Relaxed structures from a DFT study of F on O's site in amorphous In-Ga-Zn oxide (In:Ga:Zn = 4:2:3)

They can include metastable forms and reference structures, such as a clean host or a free molecule. Learned potentials proposed many of the starting structures, and made any amorphous part.

A periodic cell (FGa16In32O95Zn24, charge +1), relaxed in r2SCAN:
168
Lattice="12.9333 0 0 0 12.9333 0 0 0 12.9333" pbc="T T T"
In 5.152 7.734 0.026
O 10.536 9.798 0.024
Zn 3.578 1.938 0.161
Zn 2.889 4.763 0.241
O 2.021 0.719 0.536
Ga 11.367 8.204 0.46
Zn 9.906 1.21 0.553
O 5.2 0.902 0.656
O 0.218 8.679 0.665
Zn 8.796 10.617 0.675
Ga 6.914 1.525 0.838
O 1.359 5.781 0.753
In 11.648 11.487 0.995
O 6.987 3.302 1.099
O 8.837 5.672 1.297
O 9.682 12.319 1.278
Zn 5.443 4.415 1.412
Zn 1.824 7.556 1.391
O 6.552 8.295 1.432
In 3.452 10.253 1.408
O 0.193 2.55 1.55
O 3.709 3.458 1.52
O 3.664 8.148 1.637
O 11.735 4.94 1.756
O 9.82 2.555 2.039
O 10.672 7.712 2.091
Zn 1.093 0.869 2.242
Ga 11.571 3.128 2.215
Zn 7.503 6.875 2.279
O 5.221 10.912 2.326
Zn 5.253 12.852 2.304
Ga 10.351 5.962 2.367
O 12.557 12.653 2.424
O 7.216 0.668 2.498
Zn 0.578 5.354 2.505
O 8.21 10.476 2.502
In 8.17 3.939 2.677
Ga 6.569 9.562 2.743
O 6.523 5.329 2.848
Zn 0.197 9.095 2.83
O 11.313 10.262 2.782
O 1.947 10.172 2.865
Ga 8.452 12.308 2.957
O 0.905 7.211 3.164
In 3.167 3.372 3.527
In 9.809 9.019 3.543
Zn 4.051 7.969 3.68
O 7.977 8.112 3.735
O 1.967 1.645 3.771
O 9.635 5.254 3.912
O 3.776 5.991 3.949
O 11.674 2.796 4.015
O 1.36 4.378 3.976
O 9.869 12.848 4.043
O 5.11 3.233 4.148
O 4.824 0.261 4.181
In 12.029 11.768 4.223
O 5.597 9.209 4.342
Zn 6.265 1.656 4.417
In 9.902 1.951 4.463
O 8.003 2.824 4.494
Zn 0.49 2.687 4.686
In 5.512 5.142 4.709
O 12.82 9.721 4.75
O 7.483 11.93 4.708
In 1.906 6.329 4.926
O 10.718 7.671 5.014
In 1.912 10.181 5.007
In 5.526 11.31 5.052
O 0.996 12.244 5.192
In 2.876 0.414 5.25
O 2.916 8.285 5.28
Zn 6.925 8.068 5.401
Ga 10.246 5.938 5.554
F 9.467 9.96 5.572
O 3.524 11.335 5.657
O 6.57 6.282 5.939
Ga 12.152 8.475 5.884
In 9.191 12.062 5.966
O 3.304 2.254 6.124
O 11.28 12.187 6.146
O 0.476 7.22 6.203
O 6.357 1.774 6.443
O 11.49 4.863 6.372
O 0.117 1.957 6.515
O 9.748 2.009 6.604
Zn 7.973 2.909 6.623
O 2.011 4.912 6.676
Zn 1.687 2.973 7.121
O 9.29 6.525 7.104
O 7.301 8.947 7.104
In 0.126 12.766 7.099
Ga 4.796 2.553 7.169
Zn 2.788 8.314 7.25
O 4.809 4.419 7.31
O 1.577 9.957 7.288
O 5.589 11.449 7.288
In 9.429 8.641 7.431
O 11.465 9.168 7.437
In 11.459 3.028 7.502
O 2.223 0.136 7.603
In 0.168 5.778 7.621
Zn 6.512 0.198 7.692
Zn 6.507 5.537 7.696
In 3.265 11.238 7.829
O 8.352 12.5 7.758
O 7.628 4.024 8.129
Ga 3.266 5.069 8.131
Ga 5.976 9.79 8.058
O 4.155 9.345 8.282
Zn 9.526 0.903 8.404
O 2.342 6.825 8.368
O 4.952 1.27 8.595
O 0.152 3.941 8.616
Ga 9.962 5.748 8.684
O 2.691 3.108 8.801
O 11.59 6.604 8.821
In 0.096 9.735 8.794
O 10.153 3.941 8.936
O 12.655 11.775 8.896
O 11.202 1.479 9.165
O 5.975 6.516 9.228
In 2.808 1.093 9.379
O 9.006 9.009 9.406
O 8.124 1.581 9.737
Ga 7.968 3.477 9.865
O 6.23 9.613 9.879
O 3.123 11.631 9.949
In 7.396 7.792 10.04
O 3.337 5.28 10.052
O 8.922 6.299 10.095
Ga 2.37 7.089 10.25
O 1.627 8.947 10.218
In 1.422 4.123 10.303
Zn 12.032 7.237 10.532
In 11.976 12.881 10.532
In 5.69 1.453 10.578
O 11.925 9.212 10.577
O 9.917 12.153 10.628
O 1 0.936 10.692
In 10.854 3.008 10.709
O 6.227 3.485 10.669
In 3.661 9.715 10.671
O 0.826 6.22 10.839
O 6.628 12.461 10.765
In 5.303 5.407 10.873
In 9.992 10.062 10.853
Ga 8.377 0.157 10.97
O 3.785 1.059 11.248
O 3.838 7.703 11.248
O 9.035 3.809 11.406
Ga 6.444 10.711 11.371
O 12.527 3.857 11.571
In 2.131 12.388 11.807
O 6.928 6.803 11.886
Zn 0.613 9.698 11.889
O 8.109 10.264 11.919
O 2.255 3.314 12.048
O 11.347 1.405 12.125
In 8.876 5.769 12.123
O 12.809 11.622 12.138
O 11.082 6.728 12.277
O 5.077 9.965 12.337
In 0.528 2.122 12.506
O 2.442 10.465 12.53
O 8.194 1.058 12.55
Zn 12.72 5.511 12.583
O 4.678 5.574 12.911

A periodic cell (FGa16In32O95Zn24, charge +1), relaxed in HSE06:
168
Lattice="12.9333 0 0 0 12.9333 0 0 0 12.9333" pbc="T T T"
In 5.148 7.741 0.004
O 10.54 9.795 0.021
Zn 3.562 1.93 0.168
Zn 2.891 4.761 0.227
O 2.003 0.726 0.531
Zn 9.905 1.208 0.545
Ga 11.367 8.204 0.466
O 5.2 0.916 0.65
O 0.213 8.69 0.676
Zn 8.809 10.637 0.672
Ga 6.917 1.515 0.831
O 1.358 5.77 0.755
In 11.649 11.469 1.011
O 6.993 3.287 1.109
O 8.841 5.667 1.284
O 9.71 12.319 1.287
Zn 5.455 4.412 1.383
Zn 1.818 7.546 1.382
O 6.518 8.281 1.439
In 3.417 10.248 1.423
O 0.146 2.511 1.532
O 3.712 3.468 1.515
O 3.653 8.159 1.611
O 11.736 4.935 1.788
O 9.812 2.567 2.029
O 10.656 7.703 2.083
Zn 1.076 0.864 2.239
Ga 11.556 3.128 2.223
Zn 7.503 6.877 2.271
O 5.197 10.908 2.266
Zn 5.272 12.841 2.298
Ga 10.344 5.956 2.363
O 12.593 12.585 2.441
O 7.216 0.637 2.469
Zn 0.577 5.366 2.513
O 8.191 10.477 2.486
In 8.174 3.931 2.672
Ga 6.545 9.582 2.71
O 6.532 5.316 2.834
O 11.303 10.247 2.806
Zn 0.212 9.093 2.852
O 1.963 10.162 2.902
Ga 8.447 12.298 2.965
O 0.923 7.211 3.169
In 3.151 3.359 3.501
In 9.81 8.999 3.544
Zn 4.036 8.004 3.679
O 7.987 8.104 3.728
O 1.97 1.641 3.772
O 9.632 5.257 3.911
O 3.777 6.035 3.947
O 11.664 2.763 4.011
O 1.377 4.379 3.975
O 9.851 12.861 4.048
O 4.831 0.254 4.184
O 5.065 3.257 4.177
In 12.045 11.747 4.235
O 5.602 9.243 4.322
Zn 6.229 1.685 4.45
In 9.891 1.95 4.476
O 7.997 2.816 4.48
Zn 0.483 2.689 4.685
In 5.503 5.168 4.665
O 7.486 11.908 4.707
O 12.837 9.724 4.768
In 1.921 6.338 4.93
O 10.742 7.664 4.999
In 1.92 10.19 5.037
In 5.532 11.319 5.074
O 1.005 12.245 5.212
In 2.877 0.412 5.253
O 2.914 8.3 5.296
Zn 6.929 8.071 5.39
Ga 10.261 5.941 5.548
F 9.481 9.951 5.577
O 3.529 11.35 5.679
O 6.519 6.288 5.934
Ga 12.16 8.47 5.885
In 9.197 12.046 5.949
O 11.284 12.196 6.127
O 3.3 2.216 6.164
O 0.479 7.21 6.192
O 11.503 4.863 6.357
O 6.351 1.791 6.469
O 0.122 1.964 6.522
O 9.761 2.043 6.602
Zn 7.976 2.908 6.642
O 2.026 4.923 6.679
Zn 1.694 2.982 7.139
O 9.317 6.535 7.104
O 7.316 8.944 7.094
In 0.121 12.779 7.098
Ga 4.782 2.542 7.204
Zn 2.806 8.329 7.268
O 1.582 9.96 7.31
O 5.611 11.445 7.282
O 4.802 4.397 7.366
In 9.437 8.64 7.449
O 11.47 9.158 7.435
In 11.475 3.042 7.502
O 2.205 0.119 7.637
In 0.166 5.778 7.604
Zn 6.522 0.196 7.697
Zn 6.492 5.519 7.688
O 8.373 12.52 7.724
In 3.259 11.24 7.848
Ga 3.262 5.076 8.141
Ga 5.993 9.79 8.052
O 7.647 4.032 8.152
O 4.171 9.371 8.293
Zn 9.544 0.915 8.391
O 2.361 6.831 8.373
O 4.944 1.252 8.613
O 0.179 3.956 8.597
Ga 9.979 5.755 8.69
O 2.682 3.095 8.828
O 11.611 6.603 8.812
In 0.085 9.756 8.795
O 10.201 3.96 8.929
O 12.631 11.787 8.884
O 11.217 1.49 9.162
O 6.011 6.488 9.249
In 2.782 1.09 9.388
O 9.025 9.004 9.413
O 8.146 1.574 9.729
O 6.302 9.601 9.85
Ga 7.931 3.448 9.878
In 7.417 7.778 10.042
O 3.104 11.618 9.963
O 3.338 5.28 10.056
O 8.973 6.333 10.114
Ga 2.364 7.092 10.247
O 1.607 8.953 10.225
In 1.417 4.13 10.299
Zn 12.027 7.248 10.525
In 11.967 12.885 10.53
In 5.65 1.422 10.589
O 11.915 9.226 10.565
O 9.916 12.155 10.613
O 0.986 0.924 10.703
In 10.846 3.01 10.695
O 6.201 3.445 10.682
In 3.62 9.723 10.699
O 0.83 6.216 10.834
O 6.624 12.467 10.755
In 5.302 5.386 10.862
In 9.991 10.073 10.853
Ga 8.375 0.154 10.961
O 3.755 1.043 11.247
O 3.813 7.716 11.252
Ga 6.454 10.702 11.335
O 9.027 3.822 11.377
O 12.52 3.851 11.552
In 2.117 12.397 11.814
O 6.941 6.802 11.882
Zn 0.593 9.711 11.893
O 8.121 10.316 11.912
O 2.232 3.315 12.043
O 11.335 1.416 12.102
In 8.873 5.766 12.117
O 12.791 11.627 12.148
O 11.104 6.732 12.284
O 5.089 9.945 12.28
O 8.193 1.046 12.544
In 0.513 2.126 12.494
O 2.442 10.49 12.547
Zn 12.732 5.51 12.563
O 4.686 5.576 12.886

A periodic cell (FGa16In32O95Zn24, charge -1), relaxed in r2SCAN:
168
Lattice="12.9333 0 0 0 12.9333 0 0 0 12.9333" pbc="T T T"
O 4.694 5.524 0.018
Zn 3.601 1.896 0.148
In 5.164 7.695 0.054
Zn 2.898 4.722 0.278
Zn 9.874 1.233 0.444
Ga 11.344 8.171 0.409
O 2.003 0.721 0.492
O 0.225 8.589 0.525
Zn 8.872 10.804 0.668
O 5.114 0.759 0.761
O 1.355 5.738 0.762
O 10.027 12.31 0.754
Ga 6.851 1.346 0.93
In 11.834 11.425 0.87
O 6.92 3.114 1.247
O 8.776 5.636 1.271
Zn 1.823 7.531 1.345
In 3.504 10.222 1.386
O 3.69 3.402 1.546
Zn 5.457 4.33 1.452
O 6.548 8.224 1.488
O 0.125 2.45 1.571
O 3.664 8.111 1.621
O 9.784 2.674 1.735
O 11.735 4.846 1.825
O 10.675 7.572 2.006
Zn 1.101 0.825 2.233
Ga 11.486 3.01 2.246
Ga 10.302 5.841 2.326
Zn 7.502 6.795 2.348
O 8.201 10.516 2.445
O 5.216 10.832 2.45
O 12.765 12.419 2.411
Zn 5.147 12.775 2.419
Zn 0.545 5.342 2.511
O 11.449 10.084 2.483
O 7.119 0.506 2.626
In 8.216 3.762 2.751
Zn 0.237 9.092 2.779
Ga 6.62 9.489 2.804
O 6.566 5.223 2.879
O 2.016 10.09 2.868
O 0.917 7.206 3.131
In 9.854 8.943 3.34
Ga 8.283 12.184 3.327
In 3.149 3.307 3.568
O 9.943 12.847 3.567
Zn 4.024 8.002 3.689
O 7.963 8.165 3.745
O 1.927 1.609 3.78
O 9.556 5.266 3.914
O 11.544 2.605 4.03
O 1.345 4.354 3.971
O 3.781 6.014 3.961
O 5.106 3.207 4.15
In 11.839 11.72 4.129
O 4.798 0.22 4.292
Zn 6.279 1.636 4.409
O 5.602 9.146 4.412
O 8.132 2.586 4.519
Zn 0.4 2.689 4.626
In 5.496 5.127 4.707
O 12.758 9.757 4.698
F 10.091 10.432 4.753
In 10.025 1.484 4.874
In 1.895 6.337 4.907
O 10.698 7.68 4.916
In 1.833 10.201 5.001
O 7.517 11.705 4.965
In 5.456 11.238 5.1
O 0.867 12.251 5.21
In 2.789 0.409 5.309
O 2.884 8.306 5.288
Ga 10.185 5.995 5.541
Zn 6.936 8.02 5.483
O 3.443 11.329 5.682
Ga 12.092 8.489 5.822
O 6.701 6.169 5.893
O 11.027 12.606 6.007
O 3.238 2.311 6.064
O 0.45 7.254 6.141
O 6.291 1.826 6.41
O 11.456 4.945 6.373
O 0.072 2.045 6.5
In 9.131 11.388 6.504
Zn 7.929 2.943 6.572
O 1.981 4.965 6.657
O 9.721 2.189 6.79
In 12.921 12.869 7.032
Ga 4.742 2.605 7.102
Zn 1.645 3.034 7.095
O 9.295 6.654 7.106
O 4.755 4.472 7.245
Zn 2.729 8.335 7.246
O 7.039 8.696 7.317
O 1.547 9.974 7.266
O 5.508 11.433 7.324
O 11.525 9.146 7.421
In 11.445 3.141 7.549
In 9.359 8.816 7.49
O 2.171 0.193 7.601
In 0.138 5.865 7.607
Zn 6.405 0.236 7.662
Zn 6.479 5.54 7.693
O 8.239 12.729 7.754
In 3.165 11.273 7.857
O 7.58 4.019 8.114
Ga 3.231 5.098 8.124
Ga 5.831 9.777 8.124
O 2.288 6.846 8.37
O 4.027 9.372 8.377
Zn 9.466 1.01 8.478
O 4.897 1.349 8.546
O 0.147 4.034 8.615
Ga 9.914 5.824 8.67
O 2.665 3.169 8.767
O 11.558 6.619 8.848
In 0.078 9.767 8.762
O 12.587 11.816 8.787
O 10.111 4.018 8.989
O 11.22 1.565 9.145
O 5.823 6.508 9.191
In 2.83 1.158 9.389
O 8.997 8.893 9.55
O 8.098 1.623 9.875
Ga 8.023 3.552 9.862
In 7.292 7.755 9.934
O 8.733 6.176 10.035
O 6.146 9.62 9.954
O 3.111 11.664 9.978
O 3.303 5.312 10.055
O 1.644 8.969 10.189
In 1.406 4.161 10.31
Ga 2.361 7.113 10.256
O 9.927 12.192 10.395
In 11.973 0.002 10.456
In 5.789 1.544 10.49
Zn 12.024 7.274 10.535
O 11.923 9.242 10.527
O 6.507 12.488 10.602
O 1.028 0.971 10.653
In 10.848 3.049 10.731
O 6.261 3.58 10.659
In 3.665 9.724 10.697
In 9.985 10.127 10.83
In 5.269 5.413 10.887
O 0.815 6.265 10.858
Ga 8.313 12.9 11.023
O 3.882 1.164 11.224
O 3.812 7.71 11.299
Ga 6.362 10.802 11.38
O 9.043 3.819 11.463
O 12.54 3.886 11.571
Zn 0.644 9.644 11.82
In 2.098 12.381 11.78
O 6.878 6.843 11.852
O 8.115 10.845 11.857
O 11.394 1.427 12.035
O 2.244 3.323 12.043
O 12.893 11.591 11.977
In 8.851 5.793 12.109
O 11.057 6.673 12.229
O 5.086 9.982 12.412
In 0.518 2.138 12.507
O 2.454 10.463 12.538
O 8.069 0.927 12.581
Zn 12.717 5.529 12.582
O 10.395 9.654 12.851

A periodic cell (FGa16In32O95Zn24, charge -1), relaxed in HSE06:
168
Lattice="12.9333 0 0 0 12.9333 0 0 0 12.9333" pbc="T T T"
In 5.157 7.699 0.027
Zn 3.593 1.877 0.149
Zn 2.901 4.718 0.258
Zn 9.882 1.238 0.44
Ga 11.34 8.178 0.422
O 1.986 0.721 0.484
O 0.219 8.591 0.53
Zn 8.882 10.823 0.666
O 5.121 0.775 0.773
O 1.355 5.723 0.766
O 10.049 12.316 0.776
Ga 6.857 1.342 0.937
In 11.833 11.416 0.894
O 6.932 3.106 1.259
O 8.785 5.636 1.254
Zn 1.812 7.519 1.339
Zn 5.473 4.329 1.415
In 3.474 10.206 1.385
O 3.698 3.409 1.533
O 6.518 8.214 1.476
O 0.087 2.413 1.552
O 3.652 8.113 1.587
O 9.783 2.681 1.747
O 11.736 4.84 1.87
O 10.654 7.565 2.004
Zn 1.077 0.815 2.228
Ga 11.481 3.011 2.26
Ga 10.296 5.835 2.325
Zn 7.501 6.797 2.321
O 8.178 10.529 2.434
O 5.201 10.821 2.359
O 12.785 12.369 2.439
Zn 5.169 12.751 2.417
Zn 0.55 5.349 2.522
O 11.448 10.058 2.484
O 7.12 0.5 2.629
In 8.217 3.754 2.758
Zn 0.248 9.094 2.804
Ga 6.601 9.504 2.766
O 6.574 5.215 2.861
O 2.043 10.063 2.905
O 0.932 7.203 3.137
In 9.853 8.928 3.347
Ga 8.277 12.18 3.339
In 3.142 3.281 3.532
O 9.932 12.845 3.594
Zn 3.996 8.048 3.687
O 7.958 8.17 3.717
O 1.936 1.595 3.775
O 9.55 5.274 3.916
O 11.554 2.578 4.032
O 1.375 4.346 3.967
O 3.787 6.068 3.965
In 11.835 11.715 4.148
O 5.07 3.223 4.169
O 4.802 0.2 4.294
Zn 6.261 1.648 4.423
O 5.595 9.192 4.38
O 8.132 2.585 4.518
Zn 0.409 2.684 4.631
In 5.487 5.147 4.658
O 12.765 9.769 4.718
F 10.077 10.434 4.731
In 10.025 1.484 4.877
In 1.912 6.343 4.912
O 10.708 7.682 4.915
In 1.836 10.212 5.03
O 7.511 11.703 4.972
In 5.463 11.245 5.138
O 0.885 12.253 5.232
In 2.794 0.402 5.314
O 2.875 8.322 5.311
Ga 10.192 6.001 5.541
Zn 6.922 8.031 5.455
O 3.447 11.337 5.706
Ga 12.101 8.486 5.826
O 6.647 6.18 5.878
O 11.046 12.596 6.004
O 3.234 2.276 6.095
O 0.444 7.232 6.121
O 6.285 1.837 6.421
O 11.453 4.943 6.368
O 0.077 2.047 6.509
In 9.124 11.374 6.507
Zn 7.935 2.929 6.585
O 1.99 4.969 6.658
O 9.739 2.196 6.78
In 12.926 12.874 7.035
Ga 4.733 2.597 7.12
Zn 1.651 3.036 7.112
O 9.313 6.666 7.11
O 4.749 4.452 7.289
Zn 2.741 8.352 7.27
O 7.037 8.73 7.267
O 1.552 9.984 7.292
O 5.51 11.433 7.335
O 11.543 9.124 7.429
In 11.453 3.145 7.549
In 9.369 8.828 7.494
O 2.164 0.184 7.635
In 0.136 5.86 7.59
Zn 6.412 0.234 7.663
Zn 6.471 5.527 7.677
O 8.254 12.75 7.717
In 3.163 11.281 7.878
O 7.603 4.026 8.127
Ga 3.225 5.096 8.13
Ga 5.841 9.773 8.125
O 2.3 6.846 8.37
O 4.036 9.397 8.407
Zn 9.472 1.017 8.476
O 4.891 1.339 8.555
O 0.163 4.041 8.598
Ga 9.933 5.829 8.671
O 2.652 3.16 8.792
O 11.584 6.609 8.843
In 0.067 9.787 8.764
O 12.575 11.829 8.787
O 10.144 4.029 8.979
O 11.221 1.572 9.149
O 5.878 6.497 9.204
In 2.814 1.159 9.403
O 9.007 8.909 9.544
O 8.091 1.61 9.876
Ga 7.995 3.523 9.869
O 6.218 9.61 9.927
In 7.324 7.75 9.955
O 3.088 11.659 9.998
O 3.309 5.313 10.051
O 8.803 6.226 10.061
Ga 2.359 7.114 10.247
O 1.627 8.97 10.193
In 1.4 4.169 10.304
O 9.925 12.19 10.412
In 11.962 0.007 10.459
In 5.767 1.528 10.487
Zn 12.018 7.282 10.529
O 11.915 9.255 10.518
O 6.505 12.491 10.611
O 1.015 0.958 10.665
In 10.847 3.057 10.715
O 6.243 3.557 10.661
In 3.63 9.73 10.71
In 9.981 10.13 10.834
In 5.276 5.405 10.868
O 0.823 6.262 10.853
Ga 8.309 12.896 11.035
O 3.873 1.168 11.218
O 3.799 7.719 11.287
O 9.04 3.829 11.431
Ga 6.37 10.788 11.351
O 12.533 3.885 11.555
Zn 0.623 9.647 11.822
In 2.066 12.377 11.786
O 6.889 6.834 11.85
O 8.113 10.858 11.858
O 11.386 1.443 12.017
O 2.219 3.325 12.031
O 12.873 11.594 11.996
In 8.859 5.787 12.105
O 11.076 6.681 12.239
O 5.08 9.965 12.35
In 0.508 2.145 12.495
O 8.076 0.919 12.593
Zn 12.734 5.534 12.559
O 2.445 10.478 12.55
O 10.39 9.65 12.844
O 4.699 5.524 12.919
